Relaxed structures from a DFT study of RhI3 adsorbed on Si-terminated MnP-type RhSi(011) (axes b < a < c)

They can include metastable forms and reference structures, such as a clean host or a free molecule. Learned potentials proposed many of the starting structures, and made any amorphous part.

A slab (I3Rh49Si48), relaxed in rev-vdW-DF2 with the first 48 atoms held:
100
Lattice="13.2151 0 0 -5.5688 11.9845 0 0 0 25" pbc="T T F"
Si 12.645 1.027 6
Si 5.431 1.414 6
Si 7.949 4.023 6
Si 0.735 4.41 6
Si 3.253 7.019 6
Si 9.255 7.406 6
Si -1.443 10.016 6
Si 4.559 10.403 6
Rh 10.353 0.718 6.726
Rh 1.421 2.201 6.726
Rh 5.657 3.714 6.726
Rh 9.94 5.197 6.726
Rh 0.961 6.71 6.726
Rh 5.244 8.194 6.726
Rh -3.735 9.707 6.726
Rh 0.548 11.19 6.726
Rh 3.475 0.243 6.992
Rh 7.711 1.756 6.992
Rh -1.221 3.239 6.992
Rh 3.015 4.752 6.992
Rh 7.298 6.235 6.992
Rh -1.681 7.748 6.992
Rh 2.602 9.231 6.992
Rh 6.838 10.744 6.992
Si 3.701 2.543 7.718
Si 9.702 2.93 7.718
Si -0.995 5.539 7.718
Si 5.006 5.926 7.718
Si 7.524 8.535 7.718
Si 0.31 8.922 7.718
Si 2.828 11.531 7.718
Si -4.386 11.918 7.718
Si 0.161 2.173 8.795
Si 6.162 2.559 8.795
Si 8.68 5.169 8.795
Si 1.466 5.556 8.795
Si 3.984 8.165 8.795
Si -3.23 8.552 8.795
Si -0.712 11.161 8.795
Si 5.289 11.548 8.795
Rh 6.848 0.35 9.521
Rh 11.084 1.863 9.521
Rh 2.152 3.346 9.521
Rh 6.388 4.859 9.521
Rh -2.544 6.343 9.521
Rh 1.692 7.856 9.521
Rh 5.975 9.339 9.521
Rh -3.004 10.852 9.521
Rh -0.477 4.39 9.735
Rh 3.753 5.917 9.731
Rh 8.048 7.396 9.748
Rh 3.356 10.39 9.723
Rh 7.568 11.907 9.735
Rh 4.222 1.392 9.752
Rh 8.443 2.92 9.757
Rh -0.935 8.938 9.76
Si 9.122 0.708 10.503
Si 1.923 1.075 10.502
Si 4.44 3.693 10.509
Si 10.453 4.081 10.491
Si -0.261 6.701 10.474
Si 5.754 7.077 10.49
Si 8.225 9.706 10.504
Si 1.081 10.08 10.488
Si 5.644 0.473 11.592
Si 7.023 3.818 11.643
Si -2.442 9.788 11.614
Si 11.726 0.811 11.678
Si 0.912 3.466 11.653
Si 9.435 6.471 11.669
Si 2.314 6.789 11.657
Si 4.762 9.461 11.657
Rh 3.026 4.575 12.243
Rh -1.68 7.577 12.242
Rh 2.435 9.167 12.237
Rh 3.344 0.18 12.302
Rh 7.688 1.588 12.283
Rh -1.378 3.173 12.279
Rh 7.138 6.175 12.298
Rh 6.842 10.584 12.322
Rh 0.738 1.17 12.525
Rh 9.243 4.178 12.507
Rh 0.326 5.647 12.498
Rh 4.536 7.175 12.506
Rh 8.843 8.658 12.515
Rh -0.229 10.163 12.454
Rh 4.152 11.624 12.498
Rh 5.026 2.627 12.641
Si -1.98 5.359 13.05
Si 0.549 7.964 13.048
Si 9.932 1.948 13.067
Si 2.675 2.402 13.085
Si 5.229 4.987 13.067
Si 6.528 8.354 13.07
Si -4.154 10.951 13.191
Si 1.987 11.213 13.319
Rh 5.727 0.383 14.061
I -2.186 11.066 15.144
I 5.824 2.811 15.32
I 1.775 11.152 15.954

A slab (I3Rh49Si48), relaxed in rev-vdW-DF2 with the first 48 atoms held:
100
Lattice="13.2151 0 0 -5.5688 11.9845 0 0 0 25" pbc="T T F"
Si 12.645 1.027 6
Si 5.431 1.414 6
Si 7.949 4.023 6
Si 0.735 4.41 6
Si 3.253 7.019 6
Si 9.255 7.406 6
Si -1.443 10.016 6
Si 4.559 10.403 6
Rh 10.353 0.718 6.726
Rh 1.421 2.201 6.726
Rh 5.657 3.714 6.726
Rh 9.94 5.197 6.726
Rh 0.961 6.71 6.726
Rh 5.244 8.194 6.726
Rh -3.735 9.707 6.726
Rh 0.548 11.19 6.726
Rh 3.475 0.243 6.992
Rh 7.711 1.756 6.992
Rh -1.221 3.239 6.992
Rh 3.015 4.752 6.992
Rh 7.298 6.235 6.992
Rh -1.681 7.748 6.992
Rh 2.602 9.231 6.992
Rh 6.838 10.744 6.992
Si 3.701 2.543 7.718
Si 9.702 2.93 7.718
Si -0.995 5.539 7.718
Si 5.006 5.926 7.718
Si 7.524 8.535 7.718
Si 0.31 8.922 7.718
Si 2.828 11.531 7.718
Si -4.386 11.918 7.718
Si 0.161 2.173 8.795
Si 6.162 2.559 8.795
Si 8.68 5.169 8.795
Si 1.466 5.556 8.795
Si 3.984 8.165 8.795
Si -3.23 8.552 8.795
Si -0.712 11.161 8.795
Si 5.289 11.548 8.795
Rh 6.848 0.35 9.521
Rh 11.084 1.863 9.521
Rh 2.152 3.346 9.521
Rh 6.388 4.859 9.521
Rh -2.544 6.343 9.521
Rh 1.692 7.856 9.521
Rh 5.975 9.339 9.521
Rh -3.004 10.852 9.521
Rh 4.227 1.394 9.725
Rh 8.445 2.921 9.739
Rh 3.355 10.39 9.736
Rh -0.482 4.388 9.765
Rh 3.744 5.911 9.75
Rh 8.051 7.401 9.751
Rh -0.943 8.935 9.775
Rh 7.578 11.928 9.758
Si 1.949 1.107 10.443
Si 9.103 0.713 10.482
Si 4.413 3.71 10.496
Si 10.444 4.077 10.512
Si -0.275 6.708 10.489
Si 5.754 7.076 10.487
Si 8.233 9.703 10.51
Si 1.066 10.076 10.476
Si 5.621 0.479 11.605
Si 11.636 0.751 11.602
Si 0.952 3.449 11.64
Si -2.442 9.769 11.645
Si 7.019 3.806 11.67
Si 9.439 6.465 11.672
Si 2.308 6.767 11.67
Si 4.73 9.438 11.663
Rh 3.323 0.173 12.189
Rh 2.416 9.159 12.247
Rh 7.685 1.581 12.28
Rh -1.353 3.136 12.346
Rh 2.999 4.548 12.314
Rh 7.144 6.175 12.282
Rh -1.695 7.565 12.286
Rh 6.807 10.535 12.28
Rh 0.623 1.105 12.388
Rh 5.01 2.639 12.49
Rh 9.248 4.157 12.534
Rh 0.315 5.63 12.493
Rh 4.525 7.144 12.499
Rh 8.841 8.658 12.54
Rh -0.219 10.146 12.537
Rh 4.118 11.626 12.502
Si 1.82 11.326 13.026
Si 9.891 1.941 13.061
Si 5.241 4.938 13.056
Si -1.996 5.358 13.066
Si 0.541 7.936 13.055
Si 6.507 8.335 13.072
Si 2.71 2.308 13.175
Si -4.228 10.962 13.211
Rh 2.067 0.649 14.761
I -0.288 2.053 14.848
I -1.246 11.193 14.914
I 2.207 0.91 17.35

A slab (I3Rh49Si48), relaxed in rev-vdW-DF2 with the first 48 atoms held:
100
Lattice="13.2151 0 0 -5.5688 11.9845 0 0 0 25" pbc="T T F"
Si 12.645 1.027 6
Si 5.431 1.414 6
Si 7.949 4.023 6
Si 0.735 4.41 6
Si 3.253 7.019 6
Si 9.255 7.406 6
Si -1.443 10.016 6
Si 4.559 10.403 6
Rh 10.353 0.718 6.726
Rh 1.421 2.201 6.726
Rh 5.657 3.714 6.726
Rh 9.94 5.197 6.726
Rh 0.961 6.71 6.726
Rh 5.244 8.194 6.726
Rh -3.735 9.707 6.726
Rh 0.548 11.19 6.726
Rh 3.475 0.243 6.992
Rh 7.711 1.756 6.992
Rh -1.221 3.239 6.992
Rh 3.015 4.752 6.992
Rh 7.298 6.235 6.992
Rh -1.681 7.748 6.992
Rh 2.602 9.231 6.992
Rh 6.838 10.744 6.992
Si 3.701 2.543 7.718
Si 9.702 2.93 7.718
Si -0.995 5.539 7.718
Si 5.006 5.926 7.718
Si 7.524 8.535 7.718
Si 0.31 8.922 7.718
Si 2.828 11.531 7.718
Si -4.386 11.918 7.718
Si 0.161 2.173 8.795
Si 6.162 2.559 8.795
Si 8.68 5.169 8.795
Si 1.466 5.556 8.795
Si 3.984 8.165 8.795
Si -3.23 8.552 8.795
Si -0.712 11.161 8.795
Si 5.289 11.548 8.795
Rh 6.848 0.35 9.521
Rh 11.084 1.863 9.521
Rh 2.152 3.346 9.521
Rh 6.388 4.859 9.521
Rh -2.544 6.343 9.521
Rh 1.692 7.856 9.521
Rh 5.975 9.339 9.521
Rh -3.004 10.852 9.521
Rh 8.442 2.919 9.729
Rh -0.468 4.401 9.747
Rh 3.743 5.924 9.745
Rh 8.044 7.391 9.737
Rh -0.945 8.927 9.75
Rh 3.354 10.38 9.723
Rh 7.573 11.91 9.735
Rh 4.22 1.39 9.771
Si 1.054 10.107 10.447
Si 9.111 0.714 10.475
Si 1.928 1.079 10.512
Si 4.427 3.713 10.479
Si 10.448 4.079 10.489
Si -0.279 6.708 10.495
Si 5.732 7.077 10.51
Si 8.232 9.698 10.473
Si 4.737 9.443 11.623
Si -2.425 9.743 11.599
Si 5.67 0.44 11.668
Si 11.723 0.807 11.669
Si 0.924 3.453 11.667
Si 7.014 3.781 11.663
Si 9.429 6.437 11.658
Si 2.276 6.787 11.652
Rh 2.418 9.164 12.142
Rh 3.345 0.138 12.336
Rh 7.715 1.565 12.258
Rh -1.373 3.17 12.277
Rh 3.011 4.575 12.261
Rh 7.116 6.17 12.26
Rh -1.696 7.537 12.259
Rh 6.817 10.561 12.264
Rh 0.738 1.155 12.539
Rh 5.017 2.633 12.482
Rh 9.231 4.156 12.509
Rh 0.328 5.644 12.499
Rh 8.825 8.627 12.487
Rh -0.225 10.121 12.456
Rh 4.144 11.616 12.454
Rh 4.491 7.174 12.61
Si 9.933 1.937 13.049
Si 5.243 4.944 13.043
Si 2.714 2.363 13.072
Si -1.994 5.338 13.068
Si 6.53 8.336 13.056
Si -4.187 10.92 13.059
Si 0.487 7.92 13.234
Si 1.898 11.317 13.278
Rh 1.339 9.485 14.697
I -1.316 10.837 14.848
I 3.41 7.917 15.139
I 2.394 11.71 15.976

A slab (I3Rh49Si48), relaxed in rev-vdW-DF2 with the first 48 atoms held:
100
Lattice="13.2151 0 0 -5.5688 11.9845 0 0 0 25" pbc="T T F"
Si 12.645 1.027 6
Si 5.431 1.414 6
Si 7.949 4.023 6
Si 0.735 4.41 6
Si 3.253 7.019 6
Si 9.255 7.406 6
Si -1.443 10.016 6
Si 4.559 10.403 6
Rh 10.353 0.718 6.726
Rh 1.421 2.201 6.726
Rh 5.657 3.714 6.726
Rh 9.94 5.197 6.726
Rh 0.961 6.71 6.726
Rh 5.244 8.194 6.726
Rh -3.735 9.707 6.726
Rh 0.548 11.19 6.726
Rh 3.475 0.243 6.992
Rh 7.711 1.756 6.992
Rh -1.221 3.239 6.992
Rh 3.015 4.752 6.992
Rh 7.298 6.235 6.992
Rh -1.681 7.748 6.992
Rh 2.602 9.231 6.992
Rh 6.838 10.744 6.992
Si 3.701 2.543 7.718
Si 9.702 2.93 7.718
Si -0.995 5.539 7.718
Si 5.006 5.926 7.718
Si 7.524 8.535 7.718
Si 0.31 8.922 7.718
Si 2.828 11.531 7.718
Si -4.386 11.918 7.718
Si 0.161 2.173 8.795
Si 6.162 2.559 8.795
Si 8.68 5.169 8.795
Si 1.466 5.556 8.795
Si 3.984 8.165 8.795
Si -3.23 8.552 8.795
Si -0.712 11.161 8.795
Si 5.289 11.548 8.795
Rh 6.848 0.35 9.521
Rh 11.084 1.863 9.521
Rh 2.152 3.346 9.521
Rh 6.388 4.859 9.521
Rh -2.544 6.343 9.521
Rh 1.692 7.856 9.521
Rh 5.975 9.339 9.521
Rh -3.004 10.852 9.521
Rh 8.441 2.919 9.729
Rh -0.468 4.402 9.747
Rh 3.744 5.925 9.746
Rh 8.044 7.391 9.738
Rh 3.354 10.38 9.723
Rh 7.573 11.91 9.735
Rh 4.22 1.39 9.77
Rh -0.945 8.928 9.75
Si 1.056 10.107 10.447
Si 9.111 0.714 10.475
Si 1.928 1.079 10.512
Si 4.427 3.712 10.479
Si 10.448 4.079 10.489
Si -0.28 6.709 10.495
Si 5.733 7.077 10.509
Si 8.231 9.698 10.473
Si 4.737 9.443 11.622
Si -2.427 9.742 11.599
Si 5.67 0.44 11.668
Si 11.723 0.807 11.669
Si 0.923 3.452 11.667
Si 7.014 3.781 11.663
Si 9.429 6.436 11.658
Si 2.275 6.787 11.652
Rh 2.419 9.164 12.144
Rh 3.343 0.138 12.333
Rh 7.715 1.565 12.258
Rh -1.373 3.17 12.276
Rh 3.01 4.574 12.261
Rh 7.116 6.17 12.26
Rh -1.698 7.536 12.26
Rh 6.817 10.561 12.265
Rh 0.737 1.154 12.539
Rh 5.017 2.632 12.482
Rh 9.23 4.155 12.509
Rh 0.327 5.644 12.499
Rh 8.825 8.627 12.487
Rh -0.229 10.118 12.451
Rh 4.144 11.616 12.454
Rh 4.491 7.173 12.607
Si 9.933 1.936 13.049
Si 5.242 4.943 13.044
Si 2.713 2.362 13.071
Si -1.994 5.337 13.068
Si 6.529 8.336 13.055
Si -4.187 10.92 13.061
Si 0.485 7.921 13.232
Si 1.898 11.318 13.279
Rh 1.33 9.492 14.699
I -1.313 10.836 14.849
I 3.408 7.93 15.133
I 2.381 11.714 15.977
